Relaxed structures: Ag4FCl3

Biaxial strain was applied to Ag4FCl3 in the (110) plane. Positive strain is tensile. Indices refer to the conventional cell of the ordered crystal (P4/mmm). On the cubic axes of the simpler crystal in which F and Cl aren't told apart, (110) is of the type {100}. The atoms and the rest of the lattice relaxed, so that the only stress is the imposed one.

Ag4FCl3 (P4/mmm), -1% biaxial strain in the (110) plane, relaxed in PBEsol (VASP):
{"group": "Cmmm", "cell": {"a": 5.32, "b": 5.44, "c": 10.334}, "sites": [["Ag", "2a", 0, 0, 0], ["Ag", "2d", 0, 0, 0.5], ["Ag", "4l", 0, 0.5, 0.2718], ["Cl", "2b", 0, 0.5, 0], ["Cl", "4k", 0, 0, 0.2613], ["F", "2c", 0, 0.5, 0.5]]}

Ag4FCl3 (P4/mmm), -0.5% biaxial strain in the (110) plane, relaxed in PBEsol (VASP):
{"group": "Cmmm", "cell": {"a": 5.347, "b": 5.406, "c": 10.387}, "sites": [["Ag", "2a", 0, 0, 0], ["Ag", "2d", 0, 0, 0.5], ["Ag", "4l", 0, 0.5, 0.2723], ["Cl", "2b", 0, 0.5, 0], ["Cl", "4k", 0, 0, 0.2618], ["F", "2c", 0, 0.5, 0.5]]}

Ag4FCl3 (P4/mmm), +0.5% biaxial strain in the (110) plane, relaxed in PBEsol (VASP):
{"group": "Cmmm", "cell": {"a": 5.342, "b": 5.401, "c": 10.491}, "sites": [["Ag", "2a", 0, 0, 0], ["Ag", "2d", 0, 0, 0.5], ["Ag", "4l", 0, 0.5, 0.2735], ["Cl", "2b", 0, 0.5, 0], ["Cl", "4k", 0, 0, 0.2627], ["F", "2c", 0, 0.5, 0.5]]}

Ag4FCl3 (P4/mmm), +1% biaxial strain in the (110) plane, relaxed in PBEsol (VASP):
{"group": "Cmmm", "cell": {"a": 5.312, "b": 5.427, "c": 10.543}, "sites": [["Ag", "2a", 0, 0, 0], ["Ag", "2d", 0, 0, 0.5], ["Ag", "4l", 0, 0.5, 0.2741], ["Cl", "2b", 0, 0.5, 0], ["Cl", "4k", 0, 0, 0.2631], ["F", "2c", 0, 0.5, 0.5]]}

Ag4FCl3 (P4/mmm), +1% biaxial strain in the (110) plane, other dimensions held, relaxed in PBEsol (VASP):
{"group": "Cmmm", "cell": {"a": 5.374, "b": 5.427, "c": 10.543}, "sites": [["Ag", "2a", 0, 0, 0], ["Ag", "2d", 0, 0, 0.5], ["Ag", "4l", 0, 0.5, 0.2743], ["Cl", "2b", 0, 0.5, 0], ["Cl", "4k", 0, 0, 0.2633], ["F", "2c", 0, 0.5, 0.5]]}
